Relaxed structures from a DFT study of one Kr atom in amorphous silicon oxycarbide with 9% C and no H (modelled as Si42C10O64)

They can include metastable forms, forms that only their symmetry keeps from distorting, and reference structures, such as a clean host or a free molecule. Many lattices were held, and may come from another functional. Learned potentials proposed many of the starting structures, and made any amorphous part.

A cell of the film with one added Kr (10 C, 1 Kr, 64 O and 42 Si atoms), relaxed in r2SCAN+rVV10:
117
Lattice="11.5211 0.0333 0.2848 0.0338 11.5168 0.5109 0.2905 0.5199 11.7174" pbc="T T T"
O 0.249 8.832 0.475
Si 11.065 0.723 0.602
Si 7.918 7.413 0.647
O 4.879 2.654 0.843
C 4.296 5.517 0.864
O 9.727 1.335 1.321
O 1.62 4.454 1.406
O 11.359 6.429 1.434
Si 0.413 3.326 1.498
O 6.969 4.506 1.504
O 2.722 1.247 1.593
Si 9.976 5.593 1.617
O 6.614 7.095 1.564
O 8.792 8.417 1.595
Si 5.883 5.704 1.867
O 10.468 4.092 1.954
Si 0.526 9.287 1.999
Si 3.993 2.142 2.095
Si 2.947 5.117 2.133
C 0.264 11.118 2.178
O 7.413 1.407 2.352
Si 1.493 0.651 2.523
O 1.983 8.839 2.526
Si 8.924 1.035 2.671
O 9.27 6.248 2.917
O 4.885 1.132 2.998
C 0.759 2.311 3.079
O 2.585 6.432 3.058
Si 9.207 7.88 3.098
C 3.577 3.659 3.15
O 5.541 5.607 3.447
Si 6.331 1.612 3.521
C 10.759 8.682 3.623
O 9.07 10.974 3.587
Si 2.465 7.91 3.768
Si 10.581 10.486 3.845
O 6.311 3.169 3.866
O 9.558 1.736 3.991
Si 2.097 3.189 4.095
Si 5.098 4.184 4.11
O 8.097 8.06 4.25
O 2.183 11.197 4.184
O 3.896 8.536 4.256
Si 10.901 2.36 4.624
O 1.408 4.55 4.685
O 6.806 0.828 4.814
O 10.441 3.852 5.094
O 2.562 2.185 5.298
Si 11.191 7.998 5.348
C 1.422 8.421 5.336
Si 1.355 10.336 5.315
O 11.302 10.825 5.274
O 11.011 6.382 5.415
O 5.896 7.716 5.641
O 5.043 4.294 5.718
Si 11.507 4.888 5.712
O 3.604 6.459 5.684
Si 4.329 7.941 5.703
Si 7.377 8.295 5.656
O 7.342 9.879 5.913
O 11.567 1.708 5.995
Si 1.557 1.351 6.261
O 4.966 10.899 6.418
Si 6.564 11.198 6.384
Si 4.171 5.263 6.637
O 10.338 8.584 6.638
O 8.063 7.568 6.925
C 1.928 11.056 6.884
O 0.266 4.55 7
O 2.957 4.401 7.217
Si 1.869 8.049 7.197
C 3.678 8.613 7.367
Si 3.708 10.546 7.386
Kr 8.043 4.074 7.63
O 1.839 1.76 7.812
O 5.009 6.044 7.778
O 1.642 6.557 7.813
Si 9.224 8.278 7.802
O 7.208 11.703 7.769
Si 1.575 4.926 7.878
O 0.874 8.946 8.186
Si 0.911 10.55 8.39
Si 4.642 7.448 8.525
O 8.695 9.638 8.523
O 3.967 11.557 8.688
Si 2.652 0.789 8.875
O 11.046 11.414 8.883
O 9.678 7.236 8.952
O 6.001 8.177 9.026
Si 7.832 10.929 9.039
O 1.564 4.19 9.303
O 10.455 2.409 9.522
Si 10.289 0.782 9.555
O 1.757 10.997 9.725
O 3.868 6.939 9.858
O 6.521 10.551 9.943
O 8.765 11.911 9.913
O 10.711 5.042 10.025
O 2.842 1.78 10.115
Si 10.262 6.581 10.31
Si 6.228 9.035 10.393
Si 2.198 3.258 10.476
Si 10.525 3.564 10.691
O 11.607 7.458 10.653
O 3.578 4.102 10.817
O 6.468 4.732 10.873
O 7.647 8.625 11.039
O 8.983 3.692 11.346
Si 3.979 7.383 11.422
O 4.955 8.723 11.372
C 0.583 2.945 11.54
O 10.927 11.9 11.524
Si 4.968 4.476 11.592
Si 7.929 4.886 11.72
Si 0.833 7.823 11.736
C 9.13 6.409 11.81
O 2.432 7.672 11.791

A cell of the film with one added Kr (10 C, 1 Kr, 64 O and 42 Si atoms), relaxed in r2SCAN+rVV10:
117
Lattice="11.5211 0.0333 0.2848 0.0338 11.5168 0.5109 0.2905 0.5199 11.7174" pbc="T T T"
O 0.248 8.836 0.473
Si 11.066 0.724 0.6
Si 7.92 7.42 0.648
O 4.883 2.661 0.837
C 4.294 5.526 0.869
O 9.728 1.335 1.318
O 1.62 4.457 1.405
O 11.365 6.432 1.432
Si 0.415 3.328 1.496
O 6.974 4.514 1.516
O 2.723 1.25 1.587
Si 9.981 5.597 1.615
O 6.614 7.102 1.563
O 8.794 8.421 1.596
Si 5.883 5.711 1.869
O 10.47 4.094 1.951
Si 0.527 9.29 1.998
Si 3.995 2.146 2.087
Si 2.945 5.121 2.134
C 0.265 11.12 2.177
O 7.416 1.413 2.35
Si 1.496 0.653 2.52
O 1.984 8.841 2.525
Si 8.926 1.038 2.67
O 9.278 6.248 2.916
O 4.887 1.134 2.988
C 0.762 2.313 3.076
C 3.578 3.661 3.145
O 2.581 6.434 3.06
Si 9.21 7.88 3.096
O 5.541 5.612 3.448
Si 6.331 1.612 3.516
C 10.76 8.684 3.622
O 9.071 10.976 3.586
Si 2.466 7.913 3.768
Si 10.582 10.489 3.845
O 6.309 3.167 3.87
O 9.562 1.737 3.99
Si 2.101 3.188 4.092
Si 5.098 4.186 4.106
O 8.096 8.045 4.245
O 2.184 11.2 4.182
O 3.898 8.537 4.257
Si 10.906 2.359 4.623
O 1.41 4.545 4.686
O 6.804 0.818 4.804
O 10.441 3.849 5.099
O 2.571 2.184 5.294
Si 11.195 7.998 5.344
C 1.424 8.424 5.335
Si 1.357 10.339 5.314
O 11.304 10.827 5.274
O 11.02 6.381 5.404
O 5.893 7.7 5.641
O 5.038 4.303 5.711
Si 11.509 4.886 5.711
O 3.595 6.461 5.684
Si 4.328 7.938 5.703
Si 7.375 8.277 5.651
O 7.339 9.862 5.894
O 11.577 1.709 5.993
Si 1.567 1.352 6.26
O 4.972 10.898 6.428
Si 6.571 11.183 6.372
Si 4.165 5.264 6.634
O 10.34 8.577 6.634
O 8.065 7.555 6.921
C 1.933 11.057 6.883
O 0.261 4.556 7
O 2.949 4.402 7.209
Si 1.868 8.051 7.197
C 3.678 8.611 7.367
Si 3.71 10.542 7.389
O 7.246 11.674 7.744
O 1.851 1.762 7.811
O 5.003 6.045 7.775
O 1.64 6.56 7.816
Si 9.228 8.263 7.797
Si 1.571 4.929 7.878
O 0.873 8.95 8.184
Si 0.911 10.555 8.388
Kr 5.893 2.734 8.497
Si 4.641 7.446 8.525
O 8.706 9.619 8.528
O 3.964 11.54 8.699
Si 2.653 0.788 8.879
O 9.683 7.219 8.944
O 11.047 11.422 8.876
O 6.003 8.171 9.025
Si 7.846 10.913 9.031
O 1.565 4.19 9.302
O 10.437 2.413 9.522
Si 10.288 0.783 9.553
O 1.75 11.002 9.727
O 3.869 6.939 9.86
O 6.522 10.548 9.924
O 8.767 11.898 9.913
O 10.713 5.04 10.031
O 2.839 1.781 10.12
Si 10.264 6.58 10.311
Si 6.229 9.036 10.388
Si 2.197 3.261 10.477
Si 10.518 3.563 10.696
O 11.607 7.462 10.651
O 3.571 4.111 10.826
O 6.469 4.77 10.888
O 7.648 8.634 11.04
O 8.976 3.699 11.351
Si 3.98 7.39 11.422
O 4.956 8.729 11.367
C 0.582 2.946 11.538
O 10.93 11.903 11.52
Si 4.966 4.489 11.594
Si 7.931 4.9 11.731
Si 0.834 7.828 11.733
C 9.133 6.416 11.812
O 2.433 7.681 11.788

A cell of the film with one added Kr (10 C, 1 Kr, 64 O and 42 Si atoms), relaxed in r2SCAN+rVV10:
117
Lattice="11.5211 0.0333 0.2848 0.0338 11.5168 0.5109 0.2905 0.5199 11.7174" pbc="T T T"
O 0.237 8.844 0.497
Si 11.05 0.737 0.627
Si 7.909 7.419 0.664
O 4.867 2.664 0.876
C 4.281 5.526 0.885
O 9.708 1.345 1.342
O 1.608 4.467 1.428
Si 0.401 3.34 1.522
O 6.952 4.511 1.53
O 11.344 6.441 1.457
O 2.719 1.26 1.628
Si 9.962 5.604 1.641
O 6.608 7.094 1.581
O 8.787 8.421 1.608
Si 5.868 5.712 1.889
Kr 5.829 10.214 1.945
O 10.455 4.103 1.981
Si 0.512 9.304 2.021
Si 3.98 2.168 2.134
Si 2.931 5.135 2.156
C 0.251 11.134 2.203
O 7.402 1.451 2.393
O 1.97 8.859 2.548
Si 1.482 0.666 2.55
Si 8.91 1.055 2.697
O 9.257 6.259 2.942
O 4.867 1.191 3.072
C 0.75 2.328 3.104
O 2.567 6.451 3.078
Si 9.193 7.893 3.116
C 3.563 3.687 3.18
O 5.523 5.633 3.469
Si 6.326 1.655 3.569
C 10.743 8.698 3.644
O 9.053 10.992 3.61
Si 2.449 7.928 3.791
O 6.314 3.212 3.908
Si 10.565 10.503 3.868
O 9.551 1.748 4.016
Si 2.085 3.208 4.122
Si 5.086 4.212 4.14
O 2.17 11.21 4.21
O 8.077 8.076 4.262
O 3.878 8.552 4.282
Si 10.892 2.374 4.65
O 1.392 4.565 4.714
O 6.801 0.855 4.851
O 10.425 3.863 5.126
O 2.551 2.203 5.324
Si 1.339 10.35 5.34
O 11.287 10.84 5.297
O 10.997 6.396 5.434
Si 11.175 8.013 5.37
C 1.405 8.436 5.359
O 5.027 4.313 5.747
Si 11.49 4.902 5.739
O 3.587 6.474 5.708
O 5.88 7.734 5.662
Si 4.313 7.955 5.728
Si 7.361 8.312 5.672
O 7.329 9.897 5.928
O 11.558 1.722 6.02
Si 1.547 1.365 6.286
O 4.955 10.915 6.444
Si 6.553 11.214 6.41
Si 4.151 5.278 6.663
O 10.325 8.597 6.661
O 8.05 7.581 6.938
C 1.915 11.07 6.908
O 0.248 4.568 7.027
O 2.938 4.415 7.241
Si 1.853 8.064 7.22
C 3.662 8.627 7.391
Si 3.696 10.56 7.41
O 1.828 1.773 7.838
O 4.994 6.058 7.799
O 1.627 6.572 7.838
Si 9.208 8.286 7.822
O 7.199 11.712 7.796
Si 1.557 4.942 7.905
O 0.858 8.96 8.209
Si 0.897 10.564 8.413
Si 4.624 7.459 8.547
O 8.68 9.644 8.546
O 3.954 11.569 8.714
Si 2.638 0.799 8.901
O 11.032 11.428 8.906
O 9.661 7.241 8.972
O 5.986 8.185 9.044
Si 7.819 10.934 9.065
O 1.551 4.204 9.33
O 10.431 2.42 9.544
Si 10.274 0.791 9.581
O 1.742 11.009 9.749
O 3.846 6.942 9.875
O 8.752 11.91 9.946
O 10.694 5.049 10.043
O 6.505 10.555 9.965
O 2.825 1.789 10.142
Si 10.246 6.589 10.331
Si 6.213 9.039 10.413
Si 2.183 3.269 10.502
Si 10.508 3.573 10.715
O 11.589 7.469 10.676
O 3.566 4.107 10.843
O 6.454 4.737 10.897
O 7.633 8.625 11.054
O 8.968 3.7 11.372
Si 3.96 7.385 11.438
O 4.934 8.722 11.382
O 10.918 11.913 11.548
C 0.568 2.958 11.564
Si 4.955 4.482 11.619
Si 7.914 4.893 11.746
C 9.117 6.414 11.833
O 2.415 7.679 11.812
Si 0.816 7.835 11.758

A cell of the film with one added Kr (10 C, 1 Kr, 64 O and 42 Si atoms), relaxed in r2SCAN+rVV10:
117
Lattice="12.1767 0.158 0.2167 0.1586 11.6059 -0.4266 0.2166 -0.4225 12.1184" pbc="T T T"
Si 0.809 10.448 -0.282
Si 2.373 4.041 0.128
O 7.176 9.514 0.173
Si 4.472 6.009 0.276
C 4.897 7.833 0.523
C 3.715 2.786 0.557
Si 3.104 8.584 0.645
Si 11.931 4.823 0.839
Si 5.447 3.281 0.926
O 3.473 0.132 1.02
O 10.747 5.889 1.021
O 6.442 1.969 1.054
C 11.388 3.042 1.132
C 1.687 7.437 1.113
Si 9.441 2.862 1.225
O 0.527 10.084 1.271
C 8.332 4.493 1.391
Si 7.712 9.882 1.628
C 1.287 4.522 1.685
O 7.572 11.446 1.691
Si 3.148 1.527 1.785
O 3.802 5.74 1.825
O 3.152 9.627 1.889
Si 9.542 5.654 2.024
Si 0.568 8.635 1.99
O 9.261 9.659 2.017
O 1.582 1.73 2.192
O 11.289 8.123 2.237
Si 2.223 6.042 2.28
Si 5.739 7.74 2.299
Si 7.287 1.391 2.35
Si 0.52 2.954 2.391
O 5.702 3.873 2.449
O 8.934 7.075 2.422
O 8.775 2.043 2.49
O 6.393 6.299 2.581
O 6.9 8.847 2.56
Si 6.999 4.793 2.723
Si 9.815 8.377 2.792
O 5.244 10.842 2.988
O 3.936 1.558 3.202
Si 4.067 9.741 3.198
O 10.197 4.91 3.325
O 4.639 8.228 3.416
O 0.948 8.848 3.553
O 6.49 1.501 3.774
O 2.018 6.521 3.854
Si 5.083 0.755 4.02
O 12.213 3.087 4.165
O 7.709 4.552 4.175
O 9.789 8.446 4.401
O 3.162 10.315 4.377
Si 9.271 4.619 4.641
Si 1.134 7.68 4.662
O 9.826 3.238 5.284
O 11.897 7.138 5.268
O 9.519 5.939 5.542
Si 10.303 7.37 5.498
Si 3.478 11.404 5.537
O 4.703 0.573 5.601
Si 11.418 2.981 5.584
Kr 4.04 4.171 5.64
O 2.152 0.909 5.956
O 1.71 8.43 5.998
O 11.759 1.587 6.356
O 11.796 4.147 6.654
O 9.956 8.028 6.912
O 3.348 10.461 6.864
O 0.812 10.901 6.94
Si 0.879 0.879 6.964
Si 1.908 9.672 7.054
Si 11.146 4.54 8.099
O 1.334 1.833 8.201
O 9.593 4.024 8.243
O 11.295 6.145 8.207
Si 10.335 7.431 8.354
O 1.857 9.055 8.54
O 2.355 4.351 8.806
O 7.05 3.35 9.123
O 11.036 8.699 9.063
Si 1.328 3.12 9.224
O 4.96 4.925 9.167
O 9.032 6.895 9.16
O 3.362 6.972 9.217
Si 8.664 3.27 9.345
O 11.989 3.851 9.288
O 9.142 1.718 9.453
Si 3.434 5.349 9.542
Si 2.316 8.129 9.767
O 4.656 2.465 9.958
Si 5.707 3.725 9.976
O 9.883 10.944 10.079
O 6.881 7.853 10.224
O 1.148 7.17 10.397
Si 10.57 9.502 10.384
O 3.611 0.146 10.582
Si 8.419 7.41 10.562
Si 9.892 0.94 10.658
O 11.475 1.308 10.66
O 8.865 3.983 10.787
Si 3.558 1.73 10.923
C 1.813 2.466 10.913
O 5.304 9.819 11
O 9.496 8.517 11.091
C 2.666 9.209 11.277
O 11.887 9.716 11.26
Si 3.901 10.57 11.259
O 0.515 4.941 11.365
C 3.183 5.205 11.369
Si 6.117 8.518 11.497
Si 0.37 1.469 11.633
Si 1.578 6.163 11.602
O 8.239 6.283 11.716
C 6.062 4.264 11.791
Si 7.911 4.693 11.91
O 0.966 0.024 12.105
O 9.286 1.488 12.063

A cell of the film with one added Kr (10 C, 1 Kr, 64 O and 42 Si atoms), relaxed in r2SCAN+rVV10:
117
Lattice="12.1767 0.158 0.2167 0.1586 11.6059 -0.4266 0.2166 -0.4225 12.1184" pbc="T T T"
Si 0.81 10.445 -0.283
Si 2.371 4.039 0.127
O 7.181 9.507 0.18
Si 4.471 6.006 0.274
C 4.898 7.83 0.524
C 3.713 2.783 0.557
Si 3.105 8.581 0.646
Si 11.929 4.82 0.837
Si 5.445 3.279 0.926
O 3.47 0.13 1.024
O 10.744 5.885 1.017
O 6.44 1.967 1.053
C 11.386 3.038 1.13
C 1.687 7.434 1.113
Si 9.439 2.858 1.224
O 0.529 10.081 1.271
C 8.33 4.49 1.389
Si 7.711 9.881 1.635
C 1.285 4.519 1.684
O 7.566 11.444 1.693
Si 3.145 1.526 1.787
O 3.8 5.736 1.822
O 3.152 9.624 1.89
Si 9.54 5.652 2.021
Si 0.568 8.631 1.988
O 9.26 9.663 2.026
O 1.579 1.727 2.19
O 11.288 8.121 2.23
Si 2.222 6.039 2.279
Si 5.739 7.739 2.301
Si 7.284 1.39 2.351
Si 0.516 2.951 2.39
O 5.699 3.872 2.448
O 8.932 7.075 2.412
O 8.773 2.04 2.489
O 6.392 6.297 2.581
O 6.899 8.847 2.567
Si 6.998 4.791 2.721
Si 9.815 8.373 2.789
O 5.242 10.842 2.992
O 3.931 1.559 3.206
Si 4.066 9.739 3.2
O 10.195 4.912 3.324
O 4.638 8.226 3.418
O 0.945 8.841 3.553
O 6.484 1.505 3.772
O 2.021 6.516 3.855
Si 5.08 0.756 4.022
O 12.207 3.082 4.163
O 7.707 4.55 4.173
O 9.792 8.433 4.398
O 3.161 10.313 4.378
Si 9.268 4.615 4.639
Si 1.135 7.675 4.662
O 9.821 3.232 5.28
O 11.899 7.13 5.27
O 9.519 5.931 5.546
Si 10.306 7.361 5.498
Si 3.474 11.404 5.538
O 4.698 0.577 5.603
Si 11.413 2.975 5.582
Kr 8.67 11.465 5.768
O 2.146 0.905 5.955
O 1.709 8.427 5.997
O 11.753 1.582 6.355
O 11.791 4.141 6.652
O 9.956 8.025 6.909
O 3.344 10.461 6.865
O 0.806 10.896 6.939
Si 0.874 0.874 6.965
Si 1.905 9.669 7.054
Si 11.143 4.535 8.098
O 1.328 1.827 8.202
O 9.591 4.018 8.242
O 11.291 6.141 8.204
Si 10.333 7.428 8.352
O 1.857 9.052 8.54
O 2.357 4.344 8.801
O 7.048 3.342 9.123
O 11.036 8.695 9.061
Si 1.327 3.116 9.223
O 4.959 4.92 9.165
O 9.028 6.895 9.157
O 3.361 6.968 9.216
Si 8.662 3.264 9.344
O 11.988 3.849 9.287
O 9.14 1.711 9.451
Si 3.434 5.344 9.54
Si 2.317 8.126 9.766
O 4.654 2.46 9.957
Si 5.705 3.72 9.975
O 9.882 10.939 10.077
O 6.881 7.855 10.225
O 1.148 7.169 10.397
Si 10.571 9.497 10.383
O 3.611 0.142 10.585
Si 8.419 7.408 10.561
Si 9.891 0.934 10.657
O 11.474 1.304 10.659
O 8.863 3.976 10.785
Si 3.556 1.727 10.923
C 1.811 2.463 10.912
O 5.308 9.82 11.01
O 9.498 8.512 11.091
C 2.667 9.206 11.277
O 11.888 9.712 11.259
Si 3.902 10.568 11.263
O 0.515 4.938 11.364
C 3.183 5.202 11.368
Si 6.12 8.517 11.502
Si 0.369 1.465 11.632
Si 1.578 6.16 11.601
O 8.238 6.277 11.712
C 6.06 4.26 11.79
Si 7.909 4.689 11.907
O 0.965 0.021 12.103
O 9.285 1.482 12.062

A cell of the film with one added Kr (10 C, 1 Kr, 64 O and 42 Si atoms), relaxed in r2SCAN+rVV10:
117
Lattice="12.1767 0.158 0.2167 0.1586 11.6059 -0.4266 0.2166 -0.4225 12.1184" pbc="T T T"
Si 0.806 10.441 -0.283
Si 2.374 4.036 0.127
O 7.171 9.522 0.168
Si 4.473 6.003 0.275
C 4.898 7.827 0.522
C 3.715 2.78 0.556
Si 3.105 8.579 0.645
Si 11.931 4.817 0.838
Si 5.448 3.274 0.926
O 3.472 0.127 1.02
O 10.747 5.884 1.018
O 6.442 1.961 1.055
C 11.388 3.036 1.13
C 1.688 7.431 1.113
Si 9.442 2.857 1.224
O 0.527 10.078 1.272
C 8.333 4.488 1.387
Si 7.714 9.878 1.623
C 1.287 4.516 1.685
O 7.579 11.441 1.7
Si 3.148 1.523 1.785
O 3.802 5.734 1.823
O 3.154 9.621 1.889
Si 9.544 5.647 2.022
Si 0.57 8.628 1.989
O 9.264 9.65 2.004
O 1.581 1.724 2.189
O 11.292 8.115 2.238
Si 2.223 6.036 2.279
Si 5.742 7.736 2.296
Si 7.288 1.387 2.352
Si 0.518 2.947 2.39
O 5.703 3.868 2.448
O 8.935 7.068 2.421
O 8.776 2.04 2.489
O 6.394 6.294 2.575
O 6.904 8.842 2.554
Si 7.001 4.788 2.719
Si 9.816 8.371 2.788
O 5.245 10.839 2.987
O 3.936 1.556 3.202
Si 4.069 9.736 3.197
O 10.2 4.904 3.323
O 4.644 8.224 3.414
O 0.952 8.842 3.552
O 6.489 1.498 3.775
O 2.019 6.514 3.856
Si 5.082 0.751 4.02
O 12.21 3.077 4.163
O 7.711 4.55 4.171
O 9.787 8.445 4.397
O 3.166 10.307 4.377
Si 9.272 4.615 4.638
Si 1.136 7.675 4.662
O 9.824 3.234 5.283
O 11.896 7.137 5.266
O 9.52 5.936 5.538
Si 10.302 7.369 5.494
Si 3.477 11.399 5.537
O 4.699 0.574 5.599
Si 11.416 2.974 5.583
O 2.147 0.9 5.954
O 1.711 8.425 5.998
O 11.755 1.58 6.356
O 11.796 4.141 6.652
O 9.952 8.027 6.908
O 3.346 10.458 6.864
O 0.809 10.894 6.941
Si 0.876 0.872 6.964
Si 1.907 9.667 7.054
Si 11.146 4.536 8.096
Kr 6.77 11.018 8.128
O 1.331 1.826 8.2
O 9.594 4.018 8.241
O 11.29 6.141 8.201
Si 10.331 7.428 8.349
O 1.858 9.049 8.54
O 2.361 4.342 8.802
O 7.051 3.34 9.122
O 11.034 8.694 9.061
Si 1.329 3.115 9.222
O 4.963 4.917 9.166
O 9.027 6.892 9.153
O 3.364 6.966 9.218
Si 8.665 3.264 9.343
O 11.992 3.85 9.286
O 9.146 1.712 9.45
Si 3.437 5.342 9.541
Si 2.318 8.123 9.766
O 4.658 2.457 9.959
Si 5.709 3.717 9.976
O 9.886 10.939 10.079
O 6.877 7.847 10.223
O 1.149 7.163 10.395
Si 10.569 9.495 10.383
O 3.609 0.14 10.582
Si 8.416 7.405 10.556
Si 9.894 0.935 10.657
O 11.476 1.305 10.658
O 8.865 3.978 10.784
Si 3.559 1.725 10.923
C 1.814 2.46 10.912
O 5.297 9.811 10.999
O 9.491 8.512 11.087
C 2.663 9.203 11.278
O 11.885 9.704 11.261
Si 3.897 10.565 11.259
O 0.517 4.934 11.364
C 3.185 5.199 11.368
Si 6.115 8.514 11.496
Si 0.371 1.463 11.632
Si 1.58 6.156 11.601
O 8.239 6.277 11.712
C 6.064 4.257 11.79
Si 7.911 4.688 11.907
O 0.963 0.017 12.102
O 9.287 1.482 12.062

A cell of the film with one added Kr (10 C, 1 Kr, 64 O and 42 Si atoms), relaxed in r2SCAN+rVV10:
117
Lattice="12.1767 0.158 0.2167 0.1586 11.6059 -0.4266 0.2166 -0.4225 12.1184" pbc="T T T"
Si 0.81 10.461 -0.283
Si 2.373 4.055 0.127
O 7.179 9.52 0.174
Si 4.472 6.022 0.275
C 4.897 7.846 0.522
C 3.715 2.8 0.558
Si 3.104 8.597 0.644
Si 11.931 4.836 0.838
Si 5.447 3.296 0.928
O 3.474 0.147 1.021
O 10.747 5.903 1.02
O 6.442 1.984 1.052
C 11.388 3.055 1.13
C 1.686 7.449 1.112
Si 9.442 2.874 1.224
O 0.527 10.096 1.27
C 8.332 4.506 1.39
Si 7.712 9.893 1.628
C 1.286 4.535 1.684
O 7.57 11.458 1.683
Si 3.148 1.542 1.786
O 3.801 5.752 1.823
O 3.15 9.641 1.887
Si 9.543 5.667 2.024
Si 0.568 8.647 1.989
O 9.26 9.673 2.019
O 1.582 1.743 2.191
O 11.289 8.137 2.239
Si 7.288 1.403 2.347
Si 2.223 6.055 2.279
Si 5.739 7.754 2.299
Si 0.519 2.967 2.39
O 8.934 7.088 2.42
O 8.776 2.054 2.488
O 5.702 3.886 2.451
O 6.393 6.312 2.58
O 6.899 8.861 2.562
Si 7 4.807 2.724
Si 9.814 8.389 2.793
O 5.242 10.856 2.984
O 3.937 1.575 3.204
Si 4.065 9.754 3.196
O 10.198 4.923 3.325
O 4.636 8.241 3.412
O 0.952 8.858 3.552
O 6.491 1.511 3.771
O 2.021 6.531 3.855
Si 5.083 0.767 4.018
O 12.211 3.098 4.163
O 7.71 4.566 4.175
O 9.786 8.456 4.402
O 3.163 10.328 4.375
Si 9.272 4.63 4.641
Si 1.137 7.692 4.661
O 9.825 3.247 5.282
O 11.898 7.152 5.267
O 9.526 5.947 5.545
Si 10.304 7.381 5.498
Si 3.48 11.416 5.536
O 4.704 0.587 5.598
Si 11.417 2.991 5.583
O 2.154 0.921 5.957
O 1.713 8.441 5.997
O 11.76 1.598 6.355
Kr 6.32 7.248 6.534
O 11.795 4.158 6.653
O 9.957 8.041 6.912
O 3.352 10.472 6.862
O 0.815 10.912 6.938
Si 0.881 0.89 6.964
Si 1.911 9.684 7.053
Si 11.146 4.552 8.098
O 1.334 1.844 8.201
O 9.594 4.036 8.244
O 11.295 6.157 8.206
Si 10.335 7.443 8.353
O 1.86 9.068 8.539
O 2.361 4.361 8.801
O 7.051 3.363 9.124
O 11.037 8.711 9.063
Si 1.331 3.132 9.222
O 4.963 4.938 9.166
O 9.031 6.908 9.158
O 3.365 6.985 9.216
Si 8.665 3.282 9.346
O 11.992 3.865 9.286
O 9.142 1.73 9.452
Si 3.437 5.361 9.54
Si 2.319 8.142 9.765
O 4.658 2.479 9.962
Si 5.709 3.739 9.978
O 9.884 10.956 10.077
O 6.88 7.866 10.221
O 1.15 7.183 10.395
Si 10.572 9.514 10.383
O 3.614 0.16 10.584
Si 8.419 7.423 10.56
Si 9.893 0.952 10.657
O 11.476 1.321 10.658
O 8.865 3.994 10.788
Si 3.56 1.744 10.925
C 1.814 2.479 10.912
O 5.306 9.833 11.003
O 9.497 8.529 11.089
C 2.667 9.222 11.277
O 11.888 9.727 11.259
Si 3.903 10.584 11.261
O 0.515 4.954 11.364
C 3.184 5.218 11.368
Si 6.117 8.53 11.497
Si 0.371 1.482 11.631
Si 1.579 6.175 11.6
O 8.239 6.295 11.714
C 6.063 4.278 11.792
Si 7.911 4.706 11.91
O 0.966 0.037 12.103
O 9.287 1.5 12.061

A cell of the film with one added Kr (10 C, 1 Kr, 64 O and 42 Si atoms), relaxed in r2SCAN+rVV10:
117
Lattice="12.1767 0.158 0.2167 0.1586 11.6059 -0.4266 0.2166 -0.4225 12.1184" pbc="T T T"
Si 0.831 10.431 -0.274
Si 2.395 4.024 0.135
O 7.199 9.498 0.181
Si 4.494 5.991 0.283
C 4.919 7.816 0.53
C 3.736 2.768 0.565
Si 3.127 8.567 0.653
Si 11.952 4.806 0.847
Si 5.469 3.263 0.934
O 3.494 0.115 1.028
O 10.768 5.872 1.028
O 6.463 1.951 1.061
C 11.41 3.024 1.14
C 1.709 7.42 1.121
Si 9.463 2.844 1.234
O 0.55 10.067 1.28
C 8.354 4.476 1.399
Si 7.734 9.864 1.636
C 1.309 4.505 1.694
O 7.593 11.428 1.7
Si 3.169 1.51 1.793
O 3.824 5.722 1.832
O 3.175 9.609 1.896
Si 9.564 5.637 2.032
Si 0.59 8.617 1.997
O 9.283 9.642 2.024
O 1.604 1.713 2.199
O 11.312 8.106 2.244
Si 2.245 6.025 2.287
Si 5.762 7.723 2.307
Si 7.308 1.374 2.358
Si 0.541 2.937 2.399
O 8.956 7.058 2.429
O 8.796 2.026 2.498
O 5.724 3.855 2.456
O 6.414 6.281 2.588
O 6.923 8.83 2.568
Si 7.021 4.776 2.731
Si 9.837 8.359 2.799
O 5.266 10.825 2.997
O 3.957 1.54 3.209
Si 4.089 9.723 3.206
O 10.219 4.894 3.334
O 4.661 8.211 3.424
O 0.969 8.831 3.561
O 6.51 1.485 3.782
O 2.039 6.505 3.862
Si 5.104 0.738 4.028
O 12.235 3.069 4.173
O 7.73 4.535 4.183
O 9.811 8.429 4.408
O 3.184 10.296 4.384
Si 9.292 4.602 4.649
Si 1.155 7.663 4.67
O 9.847 3.221 5.292
O 11.919 7.12 5.276
Si 10.325 7.353 5.505
Si 3.497 11.387 5.544
O 4.722 0.558 5.608
Si 11.439 2.964 5.592
Kr 4.105 4.208 5.598
O 9.54 5.922 5.55
O 2.17 0.89 5.962
O 1.731 8.413 6.006
O 11.778 1.57 6.365
O 11.818 4.13 6.662
O 9.978 8.011 6.92
O 3.367 10.445 6.872
O 0.831 10.884 6.949
Si 0.899 0.861 6.972
Si 1.928 9.655 7.062
Si 11.168 4.523 8.107
O 1.356 1.815 8.208
O 11.317 6.128 8.214
O 9.616 4.005 8.252
Si 10.357 7.414 8.361
O 1.878 9.037 8.548
O 2.38 4.332 8.812
O 7.072 3.332 9.132
O 11.058 8.682 9.071
Si 1.351 3.102 9.232
O 4.983 4.909 9.174
O 9.053 6.878 9.167
O 3.384 6.955 9.225
O 12.012 3.834 9.296
Si 8.686 3.252 9.354
O 9.163 1.699 9.461
Si 3.457 5.331 9.55
Si 2.338 8.112 9.774
O 4.678 2.449 9.968
Si 5.73 3.709 9.985
O 9.905 10.926 10.089
O 6.903 7.836 10.232
O 1.17 7.153 10.405
Si 10.592 9.483 10.393
O 3.633 0.129 10.59
Si 8.441 7.392 10.569
Si 9.913 0.922 10.667
O 11.496 1.291 10.668
O 8.887 3.965 10.795
Si 3.58 1.713 10.931
C 1.834 2.448 10.921
O 5.326 9.802 11.008
O 9.519 8.498 11.1
C 2.688 9.191 11.285
O 11.909 9.696 11.269
Si 3.923 10.553 11.267
O 0.537 4.924 11.374
C 3.206 5.188 11.377
Si 6.139 8.501 11.505
Si 0.392 1.452 11.641
Si 1.601 6.145 11.61
O 8.261 6.265 11.724
C 6.084 4.246 11.799
Si 7.933 4.676 11.918
O 0.987 0.007 12.112
O 9.307 1.47 12.071
